Relaxed point defects in MgAlInTe4 (I-4)

Each is one defect in a periodic cell, named by the atoms that it adds and removes. Nearby atoms may have rearranged, and its site needn't be the most stable one. Unless it was free, the lattice is the bulk crystal's, which may come from another functional.

One Te vacancy (Al8In8Mg8Te31, charge +2), relaxed in r2SCAN+rVV10:
55
Lattice="-12.3959 0 0 0 -12.3959 0 -6.1979 -6.1979 12.2138" pbc="T T T"
Al -3.123 -9.353 0.003
Mg -6.152 -6.166 0.02
Al -3.133 -3.154 0.04
Al -9.234 -3.135 0.029
Mg -6.116 -0.087 0.08
Te -1.766 -7.633 1.479
Te -4.378 -10.954 1.649
Te -7.966 -7.675 1.631
Te -10.574 -4.742 1.622
Te -7.993 -1.456 1.608
Te -4.443 -4.735 1.669
Te -1.822 -1.521 1.661
In -6.152 -9.33 3.076
In -12.362 -3.124 3.058
In -6.24 -3.095 3.073
In -12.846 -8.911 3.515
Te -10.776 -13.674 4.46
Te -4.613 -13.735 4.535
Te -7.846 -11.058 4.485
Te -4.569 -7.525 4.523
Te -13.995 -4.879 4.522
Te -7.831 -4.882 4.541
Te -14.072 -11.115 4.559
Te -10.748 -7.496 4.56
Mg -9.298 -15.45 6.077
Al -12.346 -12.404 6.131
Al -6.241 -12.403 6.095
Al -6.198 -6.203 6.113
Mg -3.101 -3.104 6.092
Mg -9.276 -9.331 6.15
Mg -3.166 -9.294 6.175
Al -12.383 -6.136 6.161
Te -13.707 -14.031 7.688
Te -7.519 -14.032 7.717
Te -11.079 -10.761 7.727
Te -4.957 -10.754 7.711
Te -13.687 -7.836 7.701
Te -7.512 -7.824 7.725
Te -4.895 -4.55 7.691
Te -11.071 -4.498 7.715
In -15.47 -12.326 9.047
In -15.519 -6.201 9.061
In -9.322 -6.178 9.112
In -9.293 -12.4 9.155
Te -17.045 -14.19 10.545
Te -13.778 -16.978 10.594
Te -7.661 -16.823 10.616
Te -10.905 -14.165 10.647
Te -13.852 -10.648 10.615
Te -17.003 -8.029 10.585
Te -10.881 -7.984 10.618
Te -7.689 -10.647 10.662
Al -15.011 -15.122 11.79
Mg -6.604 -6.655 11.819
Mg -18.481 -12.373 12.18

One Te vacancy (Al8In8Mg8Te31, charge -2), relaxed in r2SCAN+rVV10:
55
Lattice="-12.3959 0 0 0 -12.3959 0 -6.1979 -6.1979 12.2138" pbc="T T T"
Al -9.338 -3.052 0.021
Al -3.031 -3.016 0.016
Al -3.065 -9.232 0.088
Mg -12.422 -6.301 0.062
Mg -6.319 -6.26 0.078
Mg -11.74 -11.711 0.274
Te -8.161 -7.956 1.431
Te -1.592 -1.339 1.454
Te -4.444 -10.929 1.593
Te -10.636 -4.712 1.6
Te -4.446 -4.654 1.571
Te -7.982 -1.408 1.576
Te -1.688 -7.772 1.721
In -12.158 -9.895 2.725
In -6.29 -9.313 2.981
In -12.431 -3.049 3.005
In -6.223 -3.057 3.056
Te -10.885 -7.691 4.422
Te -4.654 -7.534 4.449
Te -10.835 -13.673 4.509
Te -4.602 -13.716 4.546
Te -7.845 -4.882 4.459
Te -13.991 -4.822 4.54
Te -14.12 -11.123 4.608
Te -7.853 -11.045 4.562
Mg -9.3 -15.458 6.038
Mg -3.141 -9.292 6.049
Al -12.334 -6.257 6.034
Mg -15.478 -15.469 6.148
Al -12.485 -12.389 6.136
Al -6.216 -12.361 6.138
Mg -9.354 -9.233 6.114
Al -6.22 -6.198 6.074
Te -13.716 -7.864 7.625
Te -11.008 -4.595 7.64
Te -7.534 -14.027 7.697
Te -11.069 -10.795 7.713
Te -4.915 -10.698 7.719
Te -7.523 -7.801 7.711
Te -4.858 -4.618 7.677
Te -13.725 -14.02 7.789
In -15.436 -6.257 9.129
In -9.308 -12.404 9.194
In -15.531 -12.344 9.176
In -9.21 -6.116 9.215
Te -13.805 -16.839 10.467
Te -17.084 -14.133 10.612
Te -10.856 -7.932 10.605
Te -10.922 -14.15 10.692
Te -7.668 -10.666 10.677
Te -13.896 -10.59 10.679
Te -7.624 -16.78 10.753
Te -17.144 -7.747 10.799
Al -15.786 -16.021 12.107
Mg -12.398 -6.163 12.145

One Te vacancy (Al8In8Mg8Te31, charge +1, atomic moments summing to 0.5 μB), relaxed in r2SCAN+rVV10:
55
Lattice="-12.3959 0 0 0 -12.3959 0 -6.1979 -6.1979 12.2138" pbc="T T T"
Mg -6.132 -6.168 0.019
Al -3.14 -3.164 0.038
Al -9.227 -3.139 0.019
Mg -6.111 -0.086 0.092
Te -1.774 -7.615 1.406
Te -4.367 -10.937 1.623
Te -7.952 -7.669 1.635
Te -10.577 -4.747 1.591
Te -7.997 -1.46 1.606
Te -1.811 -1.526 1.64
Te -4.451 -4.725 1.687
In -12.341 -3.116 3.046
In -6.14 -9.336 3.075
In -6.244 -3.084 3.097
In -13.266 -8.526 3.94
Te -10.76 -13.7 4.483
Te -4.595 -13.729 4.531
Te -14.072 -11.212 4.517
Te -7.83 -11.059 4.495
Te -10.683 -7.489 4.513
Te -13.943 -4.88 4.526
Te -7.828 -4.895 4.537
Te -4.563 -7.561 4.556
Mg -9.294 -15.477 6.092
Al -12.395 -12.425 6.105
Al -6.224 -12.404 6.102
Mg -15.497 -9.393 6.136
Mg -9.297 -9.301 6.121
Al -12.279 -6.162 6.124
Al -6.199 -6.216 6.117
Mg -15.473 -3.109 6.079
Te -13.706 -14.063 7.714
Te -7.511 -14.039 7.713
Te -11.082 -10.779 7.686
Te -4.946 -10.757 7.722
Te -13.661 -7.832 7.677
Te -7.508 -7.834 7.735
Te -4.873 -4.559 7.676
Te -11.073 -4.495 7.742
In -15.468 -12.349 9.049
In -15.486 -6.216 9.038
In -9.305 -12.4 9.136
In -9.32 -6.183 9.111
Te -13.784 -16.988 10.613
Te -7.668 -16.827 10.605
Te -17.044 -14.198 10.556
Te -10.926 -14.163 10.613
Te -13.844 -10.656 10.609
Te -7.704 -10.634 10.636
Te -16.986 -8.025 10.575
Te -10.891 -7.986 10.621
Al -15.006 -15.116 11.798
Mg -6.611 -6.661 11.787
Al -9.309 -15.507 12.201
Mg -18.515 -12.385 12.17

One Te vacancy (Al8In8Mg8Te31, charge -1, atomic moments summing to 0.5 μB), relaxed in r2SCAN+rVV10:
55
Lattice="-12.3959 0 0 0 -12.3959 0 -6.1979 -6.1979 12.2138" pbc="T T T"
Mg -0.044 -6.243 0.044
Al -9.342 -3.054 0.042
Al -3.033 -3.023 0.005
Al -3.091 -9.239 0.053
Mg -6.28 -6.216 0.051
Mg -11.955 -11.793 0.313
Te -8.118 -7.846 1.518
Te -1.637 -1.357 1.503
Te -4.434 -10.926 1.59
Te -10.642 -4.72 1.606
Te -4.421 -4.665 1.572
Te -7.966 -1.439 1.602
Te -1.698 -7.763 1.682
In -12.138 -9.757 2.642
In -6.256 -9.318 3.007
In -12.426 -3.063 3.023
In -6.194 -3.074 3.071
Te -10.87 -7.705 4.4
Te -10.8 -13.703 4.508
Te -4.579 -13.717 4.549
Te -14.006 -11.09 4.508
Te -7.84 -11.062 4.541
Te -4.626 -7.537 4.459
Te -13.999 -4.852 4.523
Te -7.829 -4.881 4.48
Mg -3.092 -9.317 6.012
Al -12.367 -6.297 6.025
Mg -15.471 -15.492 6.133
Al -12.443 -12.395 6.109
Al -6.21 -12.381 6.131
Mg -9.335 -9.264 6.103
Al -6.21 -6.211 6.081
Mg -9.311 -3.096 6.074
Te -11.047 -4.649 7.647
Te -7.542 -14.025 7.702
Te -11.08 -10.785 7.702
Te -4.862 -10.729 7.695
Te -13.736 -7.871 7.658
Te -7.503 -7.832 7.706
Te -4.871 -4.6 7.676
Te -13.706 -14.032 7.755
In -15.475 -6.236 9.127
In -15.506 -12.384 9.162
In -9.316 -12.393 9.181
In -9.22 -6.168 9.188
Te -13.894 -16.843 10.59
Te -17.134 -14.142 10.614
Te -7.668 -10.64 10.64
Te -10.87 -7.943 10.609
Te -7.655 -16.784 10.714
Te -10.937 -14.147 10.664
Te -13.928 -10.595 10.667
Te -17.151 -7.699 10.855
Al -15.739 -15.78 12.202
Mg -12.392 -6.19 12.183

One Mg vacancy (Al8In8Mg7Te32, charge -1, atomic moments summing to 0.6 μB), relaxed in r2SCAN+rVV10:
55
Lattice="-12.3959 0 0 0 -12.3959 0 -6.1979 -6.1979 12.2138" pbc="T T T"
Al -9.308 -9.332 0.038
Mg -12.384 -6.196 0.001
Te -10.715 -10.998 1.421
Te -1.653 -1.372 1.36
Te -4.417 -10.918 1.588
Te -7.961 -7.66 1.577
Te -1.769 -7.668 1.585
Te -10.602 -4.738 1.61
Te -4.396 -4.717 1.597
Te -7.969 -1.472 1.591
In -12.333 -9.353 2.934
In -12.444 -3.05 2.925
In -6.202 -9.298 3.028
In -6.191 -3.091 3.03
Te -10.809 -13.74 4.483
Te -4.554 -13.728 4.509
Te -7.819 -11.06 4.514
Te -13.994 -11.05 4.483
Te -10.813 -7.552 4.512
Te -4.599 -7.533 4.523
Te -7.794 -4.857 4.522
Te -13.993 -4.83 4.502
Al -12.402 -12.398 6.076
Al -6.186 -12.383 6.101
Mg -15.468 -9.29 6.087
Mg -9.293 -9.27 6.106
Al -12.402 -6.19 6.104
Al -6.199 -6.2 6.132
Mg -15.493 -3.114 6.125
Mg -9.309 -3.087 6.08
Te -13.714 -14.013 7.7
Te -7.507 -14.036 7.692
Te -11.07 -10.778 7.671
Te -4.858 -10.748 7.697
Te -13.75 -7.793 7.713
Te -7.532 -7.812 7.725
Te -11.045 -4.578 7.69
Te -4.866 -4.592 7.727
In -9.289 -12.393 9.131
In -15.5 -12.398 9.161
In -9.269 -6.153 9.231
In -15.557 -6.247 9.272
Te -13.877 -16.819 10.62
Te -17.101 -14.168 10.632
Te -10.877 -14.175 10.609
Te -13.885 -10.624 10.628
Te -7.688 -10.635 10.617
Te -10.939 -7.982 10.601
Te -17.203 -7.875 10.816
Te -7.603 -17.087 10.906
Al -9.243 -15.517 12.185
Mg -12.37 -12.396 12.201
Al -15.524 -9.285 12.203
Al -9.294 -9.267 12.211
Mg -12.393 -6.196 12.204

One Al vacancy (Al7In8Mg8Te32, charge -3), relaxed in r2SCAN+rVV10:
55
Lattice="-12.3959 0 0 0 -12.3959 0 -6.1979 -6.1979 12.2138" pbc="T T T"
Mg -6.185 -12.386 0.007
Al -9.343 -9.325 0.038
Mg -12.395 -6.196 0.005
Al -3.063 -3.088 0.037
Mg -12.402 -12.394 0.06
Te -4.38 -10.908 1.581
Te -7.931 -7.699 1.571
Te -1.792 -7.651 1.553
Te -10.59 -4.752 1.556
Te -4.465 -4.716 1.582
Te -7.987 -1.473 1.569
Te -10.677 -10.893 1.661
Te -1.719 -1.526 1.651
In -6.177 -9.327 3.062
In -6.217 -3.075 3.062
In -12.555 -9.32 3.17
In -12.239 -3.093 3.163
Te -4.582 -13.732 4.516
Te -7.817 -11.065 4.509
Te -10.783 -7.498 4.487
Te -4.585 -7.546 4.546
Te -14.012 -4.899 4.491
Te -7.818 -4.853 4.542
Te -10.931 -13.708 4.702
Te -13.885 -11.094 4.705
Mg -15.411 -15.471 6.141
Mg -9.336 -15.407 6.056
Al -6.201 -12.399 6.116
Mg -15.462 -9.384 6.065
Mg -9.349 -9.299 6.134
Al -12.398 -6.205 6.096
Al -6.198 -6.194 6.111
Te -13.719 -13.9 7.538
Te -11.071 -10.858 7.496
Te -7.512 -14.017 7.716
Te -4.898 -10.777 7.716
Te -13.704 -7.845 7.71
Te -7.52 -7.819 7.697
Te -11.087 -4.565 7.695
Te -4.857 -4.566 7.674
In -15.503 -12.564 9.05
In -9.321 -12.22 9.023
In -15.456 -6.184 9.119
In -9.344 -6.217 9.126
Te -10.873 -14.098 10.55
Te -7.714 -16.871 10.633
Te -13.937 -10.686 10.56
Te -17.083 -7.915 10.639
Te -13.887 -16.806 10.651
Te -17.156 -14.198 10.673
Te -7.66 -10.611 10.666
Te -10.913 -7.992 10.652
Mg -12.401 -12.395 12.143
Al -9.316 -15.446 12.171
Al -15.477 -9.328 12.182

One Al vacancy (Al7In8Mg8Te32, charge -2, atomic moments summing to 0.6 μB), relaxed in r2SCAN+rVV10:
55
Lattice="-12.3959 0 0 0 -12.3959 0 -6.1979 -6.1979 12.2138" pbc="T T T"
Mg -12.397 -12.39 0.042
Mg -6.195 -12.396 0.008
Al -9.341 -9.309 0.027
Mg -0.005 -6.185 0.001
Al -3.072 -3.096 0.033
Te -10.674 -10.887 1.648
Te -4.388 -10.914 1.587
Te -7.947 -7.683 1.57
Te -1.787 -7.66 1.562
Te -10.623 -4.717 1.587
Te -4.456 -4.719 1.593
Te -7.996 -1.48 1.581
Te -1.729 -1.503 1.642
In -6.195 -9.319 3.044
In -6.209 -3.076 3.061
In -12.518 -9.303 3.163
In -12.289 -3.056 3.188
Te -4.572 -13.728 4.52
Te -7.82 -11.069 4.508
Te -4.59 -7.55 4.528
Te -10.778 -7.48 4.493
Te -14.016 -4.883 4.497
Te -7.809 -4.862 4.534
Te -10.81 -13.69 4.671
Te -13.797 -11.093 4.776
Mg -9.306 -15.459 6.092
Al -6.198 -12.398 6.109
Mg -3.081 -9.367 6.06
Mg -9.338 -9.289 6.11
Al -12.401 -6.194 6.101
Al -6.201 -6.211 6.111
Mg -15.444 -15.485 6.15
Te -13.705 -13.949 7.543
Te -11.13 -10.842 7.484
Te -7.498 -14.023 7.718
Te -4.892 -10.776 7.707
Te -13.714 -7.837 7.698
Te -7.527 -7.837 7.702
Te -11.096 -4.562 7.71
Te -4.873 -4.583 7.685
In -15.476 -12.532 9.025
In -9.337 -12.282 9.002
In -15.468 -6.188 9.135
In -9.338 -6.218 9.132
Te -7.713 -16.865 10.628
Te -10.888 -14.113 10.557
Te -13.93 -10.68 10.572
Te -7.697 -10.627 10.634
Te -10.919 -8.005 10.637
Te -17.094 -7.931 10.632
Te -13.891 -16.815 10.653
Te -17.13 -14.164 10.652
Al -9.313 -15.455 12.175
Mg -12.398 -12.394 12.156
Al -15.492 -9.327 12.19

One In vacancy (Al8In7Mg8Te32, charge -2, atomic moments summing to 0.6 μB), relaxed in r2SCAN+rVV10:
55
Lattice="-12.3959 0 0 0 -12.3959 0 -6.1979 -6.1979 12.2138" pbc="T T T"
Al -9.31 -9.381 0.03
Al -3.072 -9.211 0.038
Al -9.338 -3.104 0.031
Al -3.058 -3.102 0.029
Mg -12.294 -12.281 0.083
Mg -0.095 -6.317 0.09
Te -4.431 -10.922 1.574
Te -10.648 -10.799 1.633
Te -1.737 -7.794 1.642
Te -7.956 -7.67 1.563
Te -10.653 -4.756 1.617
Te -4.365 -4.764 1.615
Te -8.016 -1.449 1.603
Te -1.74 -1.445 1.602
In -6.197 -9.294 3.016
In -6.199 -3.111 2.968
In -12.398 -3.097 3.069
Te -13.566 -10.62 4.425
Te -11.249 -7.959 4.429
Te -4.591 -13.733 4.508
Te -7.82 -11.045 4.512
Te -4.59 -7.539 4.527
Te -7.824 -4.866 4.512
Te -10.801 -13.719 4.553
Te -14.005 -4.859 4.555
Mg -15.398 -9.319 6.036
Mg -9.394 -9.255 6.025
Mg -9.289 -15.481 6.107
Mg -3.107 -15.489 6.115
Al -6.198 -12.376 6.089
Al -12.429 -12.28 6.071
Al -12.383 -6.303 6.078
Al -6.211 -6.213 6.102
Te -4.823 -10.751 7.636
Te -11.049 -4.639 7.637
Te -7.5 -14.006 7.705
Te -13.736 -13.949 7.654
Te -11.026 -10.775 7.737
Te -7.575 -7.848 7.656
Te -4.892 -4.583 7.7
Te -13.767 -7.807 7.759
In -15.509 -12.381 9.175
In -9.282 -12.397 9.184
In -15.522 -6.191 9.207
In -9.291 -6.208 9.174
Te -13.855 -16.788 10.563
Te -7.711 -16.845 10.648
Te -10.926 -14.193 10.564
Te -17.08 -14.145 10.649
Te -7.647 -10.646 10.65
Te -13.887 -10.618 10.67
Te -17.156 -7.965 10.653
Te -10.906 -7.975 10.67
Mg -12.434 -18.563 12.207
Mg -12.348 -12.423 12.204

One interstitial Te atom (Al8In8Mg8Te33, charge -2), loosely relaxed in r2SCAN+rVV10:
57
Lattice="-12.3959 0 0 0 -12.3959 0 -6.1979 -6.1979 12.2138" pbc="T T T"
Mg -6.125 -5.897 0.019
Mg -6.307 -0.279 0.098
Te -3.824 -4.992 1.331
Te -4.51 -10.986 1.518
Te -10.612 -10.79 1.52
Te -7.905 -7.591 1.467
Te -10.707 -4.754 1.502
Te -6.258 -3.067 1.477
Te -1.734 -1.432 1.462
Te -8.514 -1.293 1.55
Te -1.735 -7.863 1.58
In -6.23 -9.292 2.959
In -12.424 -3.083 2.977
In -12.35 -9.33 3.214
In -5.235 -3.95 4.023
Te -10.853 -13.722 4.525
Te -14.093 -11.131 4.487
Te -7.836 -11.041 4.462
Te -4.647 -7.531 4.471
Te -10.717 -7.407 4.474
Te -4.376 -13.453 4.62
Te -8.035 -5.032 4.585
Te -13.997 -4.795 4.56
Mg -9.323 -9.267 6.046
Mg -3.114 -9.28 6.036
Al -12.482 -12.435 6.125
Al -6.142 -12.295 6.064
Al -6.313 -6.23 6.095
Al -12.345 -6.115 6.1
Mg -9.307 -3.113 6.068
Mg -3.156 -15.416 6.153
Te -7.507 -13.978 7.592
Te -11.096 -10.77 7.632
Te -13.706 -7.797 7.617
Te -4.918 -10.63 7.686
Te -7.542 -7.913 7.707
Te -4.917 -4.614 7.701
Te -11.101 -4.488 7.742
Te -13.72 -14.039 7.795
In -9.308 -12.415 9.091
In -15.561 -12.328 9.058
In -15.495 -6.198 9.122
In -9.296 -6.196 9.052
Te -7.55 -10.68 10.424
Te -7.727 -16.793 10.542
Te -14.002 -10.564 10.544
Te -10.852 -7.958 10.536
Te -17.254 -7.908 10.473
Te -13.844 -16.919 10.644
Te -17.105 -14.146 10.552
Te -10.949 -14.091 10.637
Al -9.138 -9.314 12.03
Mg -18.555 -18.481 12.145
Al -15.445 -15.438 12.126
Al -15.681 -9.238 12.115
Al -9.36 -15.54 12.169
Mg -6.295 -12.476 12.175

One interstitial Te atom (Al8In8Mg8Te33, charge -1, atomic moments summing to 0.5 μB), loosely relaxed in r2SCAN+rVV10:
57
Lattice="-12.3959 0 0 0 -12.3959 0 -6.1979 -6.1979 12.2138" pbc="T T T"
Mg -6.143 -5.901 0.043
Mg -6.309 -0.193 0.037
Te -3.853 -4.977 1.434
Te -6.331 -2.994 1.387
Te -4.505 -10.995 1.54
Te -10.608 -10.802 1.512
Te -7.923 -7.588 1.49
Te -10.691 -4.744 1.524
Te -1.745 -1.417 1.497
Te -8.544 -1.242 1.466
Te -1.746 -7.847 1.579
In -6.226 -9.286 2.959
In -12.426 -3.08 2.984
In -12.357 -9.329 3.12
In -5.341 -3.816 3.875
Te -7.824 -11.064 4.449
Te -10.827 -13.727 4.513
Te -14.013 -11.096 4.507
Te -10.77 -7.475 4.491
Te -4.625 -7.536 4.478
Te -4.414 -13.574 4.635
Te -7.898 -4.983 4.581
Te -14 -4.808 4.557
Mg -9.325 -9.31 6.043
Mg -3.084 -9.276 6.048
Al -12.426 -12.43 6.135
Al -6.183 -12.342 6.076
Al -6.275 -6.289 6.128
Al -12.373 -6.147 6.109
Mg -9.285 -3.096 6.062
Mg -15.464 -15.436 6.203
Te -7.513 -14.001 7.638
Te -4.905 -10.676 7.646
Te -11.08 -10.77 7.667
Te -7.558 -7.935 7.7
Te -13.707 -7.806 7.661
Te -4.91 -4.608 7.666
Te -11.07 -4.511 7.696
Te -13.679 -14.022 7.806
In -15.56 -12.351 9.061
In -9.305 -12.416 9.123
In -15.506 -6.19 9.123
In -9.288 -6.2 9.057
Te -17.283 -7.906 10.441
Te -7.726 -16.79 10.543
Te -17.12 -14.156 10.549
Te -7.574 -10.673 10.484
Te -14.016 -10.574 10.542
Te -10.85 -7.952 10.546
Te -13.856 -16.869 10.601
Te -10.949 -14.082 10.674
Mg -6.18 -18.498 12.139
Al -15.445 -15.421 12.121
Al -9.162 -9.298 12.085
Al -15.724 -9.243 12.078
Al -9.362 -15.555 12.178
Mg -6.268 -12.468 12.189

One interstitial Mg atom (Al8In8Mg9Te32, charge +2), relaxed in r2SCAN+rVV10:
57
Lattice="-12.3959 0 0 0 -12.3959 0 -6.1979 -6.1979 12.2138" pbc="T T T"
Te -1.543 -7.795 1.407
Te -4.602 -4.562 1.416
Te -7.971 -1.408 1.541
Te -10.565 -10.948 1.561
Te -4.382 -10.922 1.584
Te -7.996 -7.639 1.569
Te -10.552 -4.705 1.583
Te -1.773 -1.425 1.569
In -6.283 -9.375 2.923
In -12.282 -2.976 2.925
Mg -3.072 -6.188 3.029
In -12.262 -9.378 3.114
In -6.279 -2.969 3.109
Te -10.718 -13.688 4.503
Te -4.568 -13.657 4.49
Te -13.98 -11.085 4.489
Te -7.837 -11.066 4.503
Te -10.741 -7.484 4.488
Te -7.8 -4.862 4.483
Te -4.687 -7.714 4.646
Te -13.861 -4.65 4.646
Mg -9.272 -15.481 6.098
Al -12.351 -12.388 6.099
Al -6.197 -12.358 6.101
Mg -9.261 -9.26 6.098
Al -6.221 -6.115 6.147
Mg -3.148 -15.353 6.175
Mg -15.385 -9.39 6.185
Al -12.321 -6.237 6.154
Te -13.667 -13.998 7.712
Te -7.491 -14.01 7.689
Te -4.872 -10.752 7.703
Te -11.054 -10.73 7.672
Te -13.689 -7.811 7.721
Te -7.484 -7.803 7.7
Te -11.051 -4.548 7.69
Te -4.85 -4.537 7.699
In -15.479 -12.382 9.12
In -9.28 -12.369 9.095
In -9.279 -6.182 9.117
In -15.474 -6.17 9.156
Te -13.85 -16.788 10.593
Te -7.669 -16.806 10.569
Te -17.087 -14.165 10.566
Te -10.895 -14.136 10.576
Te -13.878 -10.586 10.561
Te -7.662 -10.601 10.571
Te -17.1 -7.945 10.595
Te -10.896 -7.947 10.571
Al -9.338 -15.536 12.121
Mg -12.489 -12.44 12.086
Mg -18.455 -12.288 12.087
Al -9.221 -9.212 12.121
Mg -6.181 -18.558 12.167
Al -15.487 -15.485 12.177
Al -15.465 -9.26 12.173
Mg -12.363 -6.174 12.161

One interstitial Mg atom (Al8In8Mg9Te32, charge +1, atomic moments summing to 0.6 μB), relaxed in r2SCAN+rVV10:
57
Lattice="-12.3959 0 0 0 -12.3959 0 -6.1979 -6.1979 12.2138" pbc="T T T"
Te -4.607 -4.547 1.411
Te -10.545 -10.959 1.543
Te -4.391 -10.913 1.545
Te -1.505 -7.84 1.463
Te -7.984 -7.655 1.52
Te -10.568 -4.698 1.546
Te -1.761 -1.443 1.52
Te -7.963 -1.42 1.559
In -6.278 -9.369 2.914
In -12.286 -2.978 2.918
Mg -3.066 -6.181 2.987
In -12.207 -9.444 3.294
In -6.278 -2.972 3.256
Te -10.745 -13.679 4.511
Te -4.467 -13.538 4.495
Te -14.117 -11.193 4.504
Te -7.826 -11.046 4.519
Te -10.634 -7.371 4.496
Te -7.932 -4.951 4.491
Te -4.702 -7.688 4.632
Te -13.862 -4.646 4.643
Al -12.421 -12.408 6.098
Al -6.148 -12.327 6.099
Mg -9.26 -9.219 6.099
Al -12.268 -6.205 6.145
Al -6.288 -6.125 6.134
Mg -9.3 -3.102 6.093
Mg -3.146 -15.313 6.164
Mg -15.42 -9.408 6.167
Te -7.483 -14.007 7.64
Te -11.064 -10.739 7.629
Te -4.859 -4.539 7.647
Te -13.684 -7.807 7.657
Te -7.476 -7.814 7.747
Te -11.074 -4.512 7.744
Te -13.668 -14.017 7.765
Te -4.893 -10.719 7.754
In -15.483 -12.369 9.132
In -9.278 -12.375 9.058
In -15.477 -6.178 9.11
In -9.277 -6.165 9.125
Te -13.848 -16.816 10.566
Te -7.657 -16.795 10.573
Te -17.085 -14.167 10.563
Te -10.876 -14.132 10.573
Te -13.869 -10.577 10.563
Te -7.655 -10.631 10.558
Te -17.089 -7.943 10.58
Te -10.892 -7.945 10.561
Al -9.302 -15.5 12.138
Mg -12.457 -12.423 12.082
Mg -18.49 -12.336 12.108
Al -9.23 -9.249 12.101
Mg -18.547 -18.545 12.161
Al -15.491 -15.523 12.158
Al -15.448 -9.234 12.178
Mg -12.388 -6.203 12.166

One interstitial Al atom (Al9In8Mg8Te32, charge +3), relaxed in r2SCAN+rVV10:
57
Lattice="-12.3959 0 0 0 -12.3959 0 -6.1979 -6.1979 12.2138" pbc="T T T"
Te -1.636 -7.754 1.5
Te -4.572 -4.637 1.501
Te -4.392 -10.957 1.612
Te -10.614 -10.95 1.585
Te -8.028 -7.653 1.599
Te -10.568 -4.742 1.617
Te -7.979 -1.443 1.558
Te -1.805 -1.445 1.592
In -6.31 -9.406 2.901
In -12.3 -2.994 2.906
Al -3.102 -6.197 3.047
In -12.287 -9.407 3.183
In -6.322 -2.98 3.178
Te -10.762 -13.733 4.527
Te -4.577 -13.673 4.503
Te -14.021 -11.12 4.505
Te -7.839 -11.062 4.53
Te -10.756 -7.508 4.514
Te -7.837 -4.894 4.507
Te -4.651 -7.662 4.6
Te -13.942 -4.746 4.606
Al -12.387 -12.422 6.12
Al -6.209 -12.377 6.12
Mg -9.275 -9.283 6.137
Mg -9.309 -3.112 6.13
Mg -3.198 -15.382 6.196
Mg -15.387 -9.409 6.2
Al -12.353 -6.317 6.187
Al -6.235 -6.088 6.179
Te -13.702 -14.039 7.725
Te -7.509 -14.035 7.698
Te -11.08 -10.766 7.686
Te -4.885 -10.759 7.71
Te -7.475 -7.811 7.714
Te -11.108 -4.585 7.7
Te -13.718 -7.856 7.771
Te -4.867 -4.546 7.753
In -15.499 -12.4 9.144
In -9.298 -12.398 9.103
In -9.296 -6.197 9.138
In -15.496 -6.199 9.201
Te -13.875 -16.812 10.633
Te -7.702 -16.796 10.609
Te -17.127 -14.176 10.599
Te -10.935 -14.16 10.572
Te -13.884 -10.615 10.599
Te -7.665 -10.631 10.571
Te -17.128 -7.974 10.63
Te -10.901 -7.993 10.599
Al -9.409 -15.551 12.139
Mg -12.514 -12.492 12.109
Mg -18.478 -12.291 12.117
Al -9.198 -9.244 12.131
Mg -6.21 -18.573 12.183
Al -15.519 -15.499 12.199
Al -15.487 -9.294 12.198
Mg -12.377 -6.208 12.176

One interstitial Al atom (Al9In8Mg8Te32, charge +2, atomic moments summing to 0.6 μB), relaxed in r2SCAN+rVV10:
57
Lattice="-12.3959 0 0 0 -12.3959 0 -6.1979 -6.1979 12.2138" pbc="T T T"
Te -1.602 -7.792 1.548
Te -4.57 -4.634 1.504
Te -1.796 -1.457 1.547
Te -10.6 -10.968 1.57
Te -4.405 -10.944 1.569
Te -8.02 -7.672 1.551
Te -10.574 -4.731 1.575
Te -7.964 -1.46 1.594
In -6.301 -9.395 2.894
In -12.306 -3.002 2.895
Al -3.092 -6.203 3.01
In -6.314 -2.989 3.341
In -12.224 -9.474 3.366
Te -10.791 -13.741 4.539
Te -4.481 -13.54 4.506
Te -14.146 -11.233 4.515
Te -7.827 -11.037 4.544
Te -10.646 -7.392 4.517
Te -7.973 -4.987 4.516
Te -4.659 -7.646 4.591
Te -13.948 -4.738 4.6
Al -12.453 -12.447 6.12
Al -6.162 -12.335 6.121
Mg -9.269 -9.233 6.135
Mg -9.333 -3.138 6.133
Mg -3.2 -15.332 6.177
Mg -15.409 -9.437 6.183
Al -12.304 -6.281 6.172
Al -6.302 -6.102 6.162
Te -7.503 -14.023 7.649
Te -11.092 -10.765 7.635
Te -13.71 -7.851 7.706
Te -4.88 -4.546 7.692
Te -13.703 -14.064 7.776
Te -4.904 -10.717 7.766
Te -7.465 -7.825 7.762
Te -11.134 -4.554 7.756
In -9.302 -12.392 9.06
In -15.497 -6.198 9.149
In -9.304 -6.192 9.146
In -15.507 -12.392 9.153
Te -13.871 -16.838 10.608
Te -7.7 -16.788 10.604
Te -17.125 -14.184 10.595
Te -10.916 -14.147 10.566
Te -7.664 -10.658 10.561
Te -13.879 -10.608 10.597
Te -17.109 -7.966 10.611
Te -10.901 -8.003 10.597
Mg -12.487 -12.471 12.108
Mg -18.507 -12.332 12.133
Al -9.209 -9.287 12.125
Mg -6.186 -18.559 12.171
Al -15.526 -15.543 12.184
Al -9.378 -15.51 12.151
Al -15.461 -9.257 12.204
Mg -12.405 -6.242 12.185
